Relaxed structures from a DFT study of the reaction O-SiH(NMe2)2* → O-SiH2(NMe2)* + MeN=CH2 (β-hydride elimination; following O-H* + SiH(NMe2)3 → O-SiH(NMe2)2* + HNMe2; the grafted Si is bonded to one O of the surface) on amorphous SiO2 with 4.1 OH per nm²

They can include metastable forms and reference structures, such as a clean host or a free molecule. Learned potentials proposed many of the starting structures, and made any amorphous part.

A slab (C2H19NO60Si30), relaxed in r2SCAN+rVV10 with the first 34 atoms held:
112
Lattice="12.0481 0 0 -0.1842 12.0409 0 0 0 27.5" pbc="T T F"
H 6.495 8.504 6
H 1.397 2.37 6.221
H 5.891 4.253 6.189
H 11.44 11.547 6.236
O 0.269 11.59 6.618
O 0.771 2.226 6.933
O 8.161 3.645 7.092
H 10.634 4.226 7.212
Si 6.606 3.958 7.436
Si 6.571 8.685 7.449
Si 0.771 0.764 7.654
O 7.192 10.182 7.744
H 2.94 4.14 7.884
Si 9.444 3.98 8.027
O 5.941 2.668 8.148
O 7.549 7.546 8.092
O 5.076 8.57 8.086
O 2.237 0.405 8.21
O 6.488 5.182 8.481
O 9.145 0.083 8.704
O 11.695 0.874 8.784
O 9.067 5.368 8.81
O 3.884 10.753 8.875
O 9.703 2.679 8.951
Si 7.654 6.183 8.968
Si 7.948 10.878 9
Si 3.326 0.06 9.346
Si 10.2 1.178 9.301
Si 4.285 9.267 9.312
O 8.806 9.659 9.647
O 2.968 8.441 9.835
O 6.863 11.426 10.101
O 5.329 9.28 10.562
O 2.308 11.819 10.685
Si 3.02 4.293 9.327
O 3.012 5.888 9.457
O 4.469 1.165 9.661
Si 5.366 2.514 9.669
O 4.389 3.749 9.989
O 1.813 3.575 10.141
O 7.319 6.417 10.535
Si 2.849 7.018 10.568
O 6.53 2.615 10.806
O 10.351 1.098 10.902
Si 9.189 9.472 11.22
O 1.4 6.781 11.263
O 11.731 3.285 11.532
O 10.669 10.001 11.53
O 4.131 7.026 11.575
Si 1.299 3.306 11.653
O 8.996 7.958 11.711
Si 7.102 11.494 11.706
O 9.037 3.187 11.765
Si 10.45 2.377 11.9
Si 4.96 8.398 11.909
O 7.967 0.863 12.045
Si 7.608 2.436 12.008
Si 7.653 7.077 11.967
Si 2.005 0.27 12.142
O 8.168 10.36 12.106
O 1.936 1.907 12.218
O 0.331 11.772 12.384
O 6.404 7.993 12.489
O 1.706 4.567 12.624
Si 1.174 6.113 12.73
O 5.855 11.333 12.723
O 3.968 9.255 12.849
Si 11.414 10.575 12.843
O 7.938 6.046 13.169
O 11.718 6.11 13.338
O 2.754 11.613 13.274
O 10.726 1.852 13.394
O 0.195 9.312 13.415
O 7.124 2.772 13.513
O 1.962 7.17 13.695
O 10.369 11.258 13.909
Si 3.363 10.263 13.96
Si 1.159 8.427 14.383
Si 5.944 11.288 14.375
Si 10.301 0.735 14.477
H 8.013 10.429 14.507
H 1.251 2.385 14.74
Si 8.254 6.459 14.726
O 9.723 7.173 14.735
O 8.758 1.003 14.843
Si 11.199 6.534 14.846
O 6.229 0.74 14.945
Si 7.369 1.883 14.878
O 2.28 9.474 14.884
O 7.127 10.278 14.859
O 4.565 10.684 14.937
H 7.045 8.341 15.127
H 2.125 3.827 15.266
O 7.129 7.406 15.365
O 0.168 7.685 15.435
C 1.654 2.902 15.609
O 8.362 5.111 15.631
O 11.243 0.937 15.769
O 11.073 5.248 15.806
H 9.289 4.945 15.897
H 11.698 4.457 15.955
H 2.431 2.277 16.068
H 7.535 3.73 16.067
O 7.253 2.798 16.177
N 0.57 3.22 16.549
Si 11.606 1.876 17.048
H 1.511 4.911 17.386
H 10.392 2.47 17.65
C 1.083 3.961 17.715
H 0.288 1.033 18.023
H 1.856 3.4 18.25
H 0.265 4.186 18.403

A slab (C2H19NO60Si30), relaxed in r2SCAN+rVV10 with the first 34 atoms held:
112
Lattice="12.0481 0 0 -0.1842 12.0409 0 0 0 27.5" pbc="T T F"
H 6.495 8.504 6
H 1.397 2.37 6.221
H 5.891 4.253 6.189
H 11.44 11.547 6.236
O 0.269 11.59 6.618
O 0.771 2.226 6.933
O 8.161 3.645 7.092
H 10.634 4.226 7.212
Si 6.606 3.958 7.436
Si 6.571 8.685 7.449
Si 0.771 0.764 7.654
O 7.192 10.182 7.744
H 2.94 4.14 7.884
Si 9.444 3.98 8.027
O 5.941 2.668 8.148
O 7.549 7.546 8.092
O 5.076 8.57 8.086
O 2.237 0.405 8.21
O 6.488 5.182 8.481
O 9.145 0.083 8.704
O 11.695 0.874 8.784
O 9.067 5.368 8.81
O 3.884 10.753 8.875
O 9.703 2.679 8.951
Si 7.654 6.183 8.968
Si 7.948 10.878 9
Si 3.326 0.06 9.346
Si 10.2 1.178 9.301
Si 4.285 9.267 9.312
O 8.806 9.659 9.647
O 2.968 8.441 9.835
O 6.863 11.426 10.101
O 5.329 9.28 10.562
O 2.308 11.819 10.685
Si 3.024 4.3 9.326
O 3.035 5.897 9.446
O 4.47 1.164 9.659
Si 5.366 2.513 9.669
O 4.387 3.746 9.99
O 1.81 3.608 10.149
O 7.32 6.418 10.535
Si 2.857 7.016 10.565
O 6.525 2.613 10.812
O 10.352 1.1 10.901
Si 9.19 9.475 11.22
O 1.411 6.763 11.258
O 11.731 3.289 11.53
O 10.668 10.01 11.53
O 4.135 7.028 11.577
Si 1.299 3.314 11.658
O 8.999 7.959 11.71
Si 7.103 11.496 11.706
O 9.035 3.192 11.75
Si 10.447 2.384 11.892
Si 4.962 8.401 11.911
O 7.97 0.863 12.046
Si 7.61 2.437 12.009
Si 7.655 7.081 11.965
Si 2.007 0.277 12.14
O 8.167 10.36 12.106
O 1.946 1.912 12.196
O 0.332 11.782 12.39
O 6.408 7.999 12.488
O 1.697 4.562 12.65
Si 1.176 6.114 12.732
O 5.856 11.338 12.725
Si 11.412 10.584 12.843
O 3.971 9.257 12.852
O 7.935 6.05 13.169
O 11.713 6.126 13.325
O 2.756 11.616 13.271
O 10.71 1.863 13.388
O 0.191 9.32 13.415
O 7.144 2.771 13.521
O 1.96 7.178 13.691
O 10.371 11.267 13.914
Si 3.364 10.268 13.959
Si 1.157 8.433 14.38
Si 5.946 11.294 14.377
Si 10.308 0.749 14.482
H 8.018 10.445 14.534
Si 8.245 6.473 14.725
O 9.716 7.187 14.729
H 1.462 1.784 14.799
Si 11.19 6.545 14.832
O 6.239 0.744 14.949
O 8.769 0.995 14.866
Si 7.383 1.882 14.887
O 2.276 9.483 14.882
O 7.126 10.28 14.861
O 4.564 10.692 14.937
H 7.042 8.359 15.121
O 7.121 7.423 15.358
O 0.164 7.687 15.43
O 8.35 5.13 15.639
O 11.261 0.993 15.766
H 2.292 3.961 15.777
O 11.053 5.253 15.784
H 11.665 4.461 15.934
H 9.28 4.954 15.886
Si 0.681 1.654 16.046
H 7.534 3.74 16.065
O 7.268 2.803 16.182
N 0.514 3.273 16.691
C 1.793 4.005 16.747
H 1.368 0.789 17.034
H 1.597 5.054 16.987
H 2.471 3.604 17.51
H 10.933 2.759 17.93
C 11.87 3.314 17.992
H 11.637 4.349 18.249
H 0.437 2.886 18.792

A slab (C2H19NO60Si30), relaxed in r2SCAN+rVV10 with the first 34 atoms held:
112
Lattice="12.0481 0 0 -0.1842 12.0409 0 0 0 27.5" pbc="T T F"
H 6.495 8.504 6
H 1.397 2.37 6.221
H 5.891 4.253 6.189
H 11.44 11.547 6.236
O 0.269 11.59 6.618
O 0.771 2.226 6.933
O 8.161 3.645 7.092
H 10.634 4.226 7.212
Si 6.606 3.958 7.436
Si 6.571 8.685 7.449
Si 0.771 0.764 7.654
O 7.192 10.182 7.744
H 2.94 4.14 7.884
Si 9.444 3.98 8.027
O 5.941 2.668 8.148
O 7.549 7.546 8.092
O 5.076 8.57 8.086
O 2.237 0.405 8.21
O 6.488 5.182 8.481
O 9.145 0.083 8.704
O 11.695 0.874 8.784
O 9.067 5.368 8.81
O 3.884 10.753 8.875
O 9.703 2.679 8.951
Si 7.654 6.183 8.968
Si 7.948 10.878 9
Si 3.326 0.06 9.346
Si 10.2 1.178 9.301
Si 4.285 9.267 9.312
O 8.806 9.659 9.647
O 2.968 8.441 9.835
O 6.863 11.426 10.101
O 5.329 9.28 10.562
O 2.308 11.819 10.685
Si 3.023 4.299 9.326
O 3.032 5.896 9.448
O 4.47 1.164 9.66
Si 5.367 2.513 9.67
O 4.387 3.746 9.989
O 1.81 3.604 10.149
O 7.32 6.417 10.535
Si 2.857 7.017 10.566
O 6.525 2.616 10.813
O 10.354 1.1 10.901
Si 9.19 9.474 11.219
O 1.411 6.765 11.261
O 11.732 3.288 11.534
O 10.671 10.005 11.525
O 4.135 7.029 11.577
Si 1.3 3.312 11.66
O 8.999 7.959 11.71
Si 7.105 11.496 11.706
O 9.037 3.192 11.753
Si 10.448 2.382 11.894
Si 4.962 8.401 11.911
O 7.972 0.864 12.042
Si 7.612 2.437 12.008
Si 7.655 7.08 11.965
Si 2.006 0.276 12.14
O 8.169 10.361 12.106
O 1.945 1.911 12.2
O 0.332 11.779 12.387
O 6.409 7.999 12.488
O 1.701 4.562 12.649
Si 1.179 6.113 12.734
O 5.858 11.341 12.727
Si 11.416 10.578 12.837
O 3.973 9.257 12.854
O 7.936 6.05 13.17
O 11.716 6.124 13.329
O 2.755 11.616 13.271
O 10.711 1.856 13.389
O 0.199 9.315 13.408
O 7.148 2.769 13.522
O 1.964 7.175 13.694
O 10.372 11.255 13.908
Si 3.365 10.269 13.96
Si 1.161 8.432 14.38
Si 5.945 11.297 14.38
Si 10.307 0.736 14.476
H 8.017 10.451 14.543
Si 8.246 6.476 14.725
O 9.718 7.188 14.728
Si 11.193 6.547 14.834
O 8.766 0.976 14.855
H 1.474 1.779 14.856
Si 7.39 1.877 14.886
O 2.278 9.483 14.883
O 7.123 10.282 14.864
O 4.563 10.696 14.938
O 6.236 0.748 14.953
H 7.043 8.363 15.119
O 7.123 7.427 15.356
O 0.166 7.691 15.43
O 8.351 5.136 15.642
O 11.253 0.973 15.766
O 11.055 5.258 15.791
H 2.297 3.938 15.944
H 11.661 4.464 15.946
H 9.281 4.963 15.891
Si 0.662 1.641 16.082
H 7.554 3.736 16.063
O 7.298 2.797 16.184
N 0.462 3.252 16.736
C 1.745 3.964 16.885
H 1.333 0.775 17.081
H 1.551 5.009 17.142
H 2.374 3.532 17.673
H 10.792 2.755 17.857
C 11.739 3.28 17.992
H 11.52 4.315 18.261
H 0.241 2.815 18.819

A slab (C2H19NO60Si30), relaxed in r2SCAN+rVV10 with the first 34 atoms held:
112
Lattice="12.0481 0 0 -0.1842 12.0409 0 0 0 27.5" pbc="T T F"
H 6.495 8.504 6
H 1.397 2.37 6.221
H 5.891 4.253 6.189
H 11.44 11.547 6.236
O 0.269 11.59 6.618
O 0.771 2.226 6.933
O 8.161 3.645 7.092
H 10.634 4.226 7.212
Si 6.606 3.958 7.436
Si 6.571 8.685 7.449
Si 0.771 0.764 7.654
O 7.192 10.182 7.744
H 2.94 4.14 7.884
Si 9.444 3.98 8.027
O 5.941 2.668 8.148
O 7.549 7.546 8.092
O 5.076 8.57 8.086
O 2.237 0.405 8.21
O 6.488 5.182 8.481
O 9.145 0.083 8.704
O 11.695 0.874 8.784
O 9.067 5.368 8.81
O 3.884 10.753 8.875
O 9.703 2.679 8.951
Si 7.654 6.183 8.968
Si 7.948 10.878 9
Si 3.326 0.06 9.346
Si 10.2 1.178 9.301
Si 4.285 9.267 9.312
O 8.806 9.659 9.647
O 2.968 8.441 9.835
O 6.863 11.426 10.101
O 5.329 9.28 10.562
O 2.308 11.819 10.685
Si 3.02 4.293 9.326
O 3.015 5.889 9.455
O 4.47 1.165 9.66
Si 5.366 2.514 9.669
O 4.388 3.747 9.989
O 1.811 3.578 10.141
O 7.319 6.417 10.535
Si 2.85 7.018 10.566
O 6.529 2.617 10.806
O 10.352 1.098 10.902
Si 9.189 9.473 11.22
O 1.402 6.779 11.26
O 11.73 3.284 11.535
O 10.669 10.002 11.529
O 4.131 7.026 11.574
Si 1.299 3.307 11.654
O 8.996 7.958 11.711
Si 7.102 11.494 11.706
O 9.038 3.187 11.766
Si 10.449 2.376 11.901
Si 4.959 8.398 11.91
O 7.966 0.863 12.044
Si 7.608 2.437 12.008
Si 7.653 7.078 11.967
Si 2.005 0.271 12.141
O 8.168 10.36 12.106
O 1.937 1.907 12.216
O 0.331 11.772 12.384
O 6.404 7.994 12.49
O 1.707 4.567 12.624
Si 1.175 6.114 12.728
O 5.855 11.333 12.723
O 3.967 9.255 12.848
Si 11.414 10.575 12.842
O 7.938 6.045 13.169
O 11.718 6.113 13.332
O 2.754 11.614 13.274
O 10.725 1.85 13.396
O 0.194 9.311 13.413
O 7.124 2.771 13.514
O 1.963 7.171 13.691
O 10.369 11.256 13.909
Si 3.362 10.264 13.96
Si 1.159 8.427 14.381
Si 5.944 11.288 14.376
Si 10.298 0.733 14.477
H 8.013 10.431 14.511
H 1.252 2.31 14.742
Si 8.255 6.457 14.727
O 9.725 7.17 14.736
O 8.753 0.997 14.838
Si 11.201 6.532 14.843
O 6.225 0.74 14.945
Si 7.367 1.88 14.878
O 2.278 9.476 14.883
O 7.126 10.278 14.859
O 4.564 10.683 14.936
H 7.045 8.337 15.128
H 2.148 3.754 15.227
O 7.131 7.403 15.367
O 0.169 7.683 15.433
C 1.663 2.847 15.596
O 8.364 5.107 15.63
O 11.233 0.933 15.775
O 11.079 5.24 15.797
H 11.708 4.452 15.936
H 9.292 4.939 15.893
H 2.43 2.223 16.072
H 7.536 3.727 16.069
O 7.256 2.793 16.178
N 0.583 3.206 16.527
Si 11.6 1.885 17.044
H 1.555 4.893 17.337
H 10.39 2.503 17.631
C 1.111 3.956 17.681
H 0.266 1.044 18.034
H 1.876 3.389 18.223
H 0.299 4.205 18.368

A slab (C2H19NO60Si30), relaxed in r2SCAN+rVV10 with the first 34 atoms held:
112
Lattice="12.0481 0 0 -0.1842 12.0409 0 0 0 27.5" pbc="T T F"
H 6.495 8.504 6
H 1.397 2.37 6.221
H 5.891 4.253 6.189
H 11.44 11.547 6.236
O 0.269 11.59 6.618
O 0.771 2.226 6.933
O 8.161 3.645 7.092
H 10.634 4.226 7.212
Si 6.606 3.958 7.436
Si 6.571 8.685 7.449
Si 0.771 0.764 7.654
O 7.192 10.182 7.744
H 2.94 4.14 7.884
Si 9.444 3.98 8.027
O 5.941 2.668 8.148
O 7.549 7.546 8.092
O 5.076 8.57 8.086
O 2.237 0.405 8.21
O 6.488 5.182 8.481
O 9.145 0.083 8.704
O 11.695 0.874 8.784
O 9.067 5.368 8.81
O 3.884 10.753 8.875
O 9.703 2.679 8.951
Si 7.654 6.183 8.968
Si 7.948 10.878 9
Si 3.326 0.06 9.346
Si 10.2 1.178 9.301
Si 4.285 9.267 9.312
O 8.806 9.659 9.647
O 2.968 8.441 9.835
O 6.863 11.426 10.101
O 5.329 9.28 10.562
O 2.308 11.819 10.685
Si 3.008 4.291 9.329
O 2.991 5.887 9.463
O 4.47 1.166 9.661
Si 5.364 2.517 9.668
O 4.379 3.748 9.988
O 1.8 3.578 10.148
O 7.324 6.419 10.536
Si 2.847 7.021 10.572
O 6.53 2.632 10.804
O 10.353 1.095 10.903
Si 9.203 9.474 11.214
O 1.404 6.8 11.286
O 10.689 9.997 11.501
O 11.732 3.271 11.569
O 4.138 7.02 11.568
Si 1.3 3.304 11.666
O 9.005 7.961 11.714
Si 7.111 11.488 11.704
O 9.043 3.178 11.787
Si 10.451 2.356 11.924
Si 4.963 8.393 11.905
O 7.96 0.865 12.026
Si 7.604 2.437 12.007
Si 7.661 7.082 11.965
Si 2.021 0.279 12.148
O 8.189 10.366 12.102
O 1.959 1.915 12.222
O 0.347 11.777 12.387
O 6.41 7.995 12.488
O 1.704 4.576 12.629
Si 1.184 6.122 12.748
O 5.872 11.311 12.728
O 3.963 9.243 12.84
Si 11.433 10.569 12.816
O 7.946 6.047 13.166
O 2.791 11.618 13.26
O 10.722 1.815 13.414
O 11.726 6.124 13.37
O 0.232 9.304 13.365
O 7.106 2.755 13.512
O 1.972 7.167 13.724
Si 3.381 10.266 13.949
O 10.376 11.214 13.888
Si 1.18 8.452 14.372
Si 5.963 11.264 14.379
Si 10.281 0.684 14.482
H 8.042 10.439 14.555
Si 8.246 6.452 14.726
O 8.72 0.931 14.78
H 2.222 3.164 14.761
O 9.712 7.176 14.753
O 6.209 0.72 14.946
Si 7.364 1.849 14.864
Si 11.205 6.606 14.854
O 2.291 9.498 14.88
O 7.147 10.259 14.869
O 4.589 10.644 14.933
H 0.495 3.001 15.08
H 7.046 8.334 15.138
H 3.739 1.411 15.425
O 7.121 7.394 15.365
O 0.163 7.757 15.433
C 1.489 2.875 15.518
O 8.355 5.095 15.618
O 11.103 0.878 15.84
N 1.694 1.493 15.902
O 11.116 5.335 15.874
H 9.251 4.93 15.952
H 7.53 3.693 16.06
H 11.897 4.822 16.096
O 7.28 2.754 16.172
C 3.075 1.215 16.272
H 1.613 3.572 16.369
H 3.192 0.166 16.549
Si 0.44 0.615 16.67
H 0.642 11.226 16.65
H 3.416 1.83 17.115
H 0.136 1.046 18.06
